Relaxed crystal structures

Ca2PbSnTe4 (P4/mmm), relaxed in r2SCAN+rVV10:
{"group": "P4/mmm", "cell": {"a": 4.518, "c": 12.788}, "sites": [["Ca", "2g", 0, 0, 0.2504], ["Pb", "1c", 0.5, 0.5, 0], ["Sn", "1d", 0.5, 0.5, 0.5], ["Te", "1a", 0, 0, 0], ["Te", "1b", 0, 0, 0.5], ["Te", "2h", 0.5, 0.5, 0.2529]]}

Ca2PbSnTe4 (I-4m2), relaxed in r2SCAN+rVV10:
{"group": "I-4m2", "cell": {"a": 6.388, "c": 12.827}, "sites": [["Pb", "2a", 0, 0, 0], ["Ca", "2b", 0, 0, 0.5], ["Sn", "2c", 0, 0.5, 0.25], ["Ca", "2d", 0, 0.5, 0.75], ["Te", "4e", 0, 0, 0.2532], ["Te", "4f", 0, 0.5, -0.0002]]}

SrPb2SnTe4 (P4/mmm), relaxed in r2SCAN+rVV10:
{"group": "P4/mmm", "cell": {"a": 4.593, "c": 13.069}, "sites": [["Sr", "1a", 0, 0, 0], ["Pb", "2h", 0.5, 0.5, 0.2537], ["Sn", "1b", 0, 0, 0.5], ["Te", "1c", 0.5, 0.5, 0], ["Te", "1d", 0.5, 0.5, 0.5], ["Te", "2g", 0, 0, 0.2569]]}

SrPb2SnTe4 (R-3m), relaxed in r2SCAN+rVV10:
{"group": "R-3m", "cell": {"a": 4.594, "c": 45.184}, "sites": [["Sr", "3a", 0, 0, 0], ["Sn", "3b", 0, 0, 0.5], ["Pb", "6c", 0, 0, 0.2476], ["Te", "6c", 0, 0, 0.377], ["Te", "6c", 0, 0, 0.1274]]}
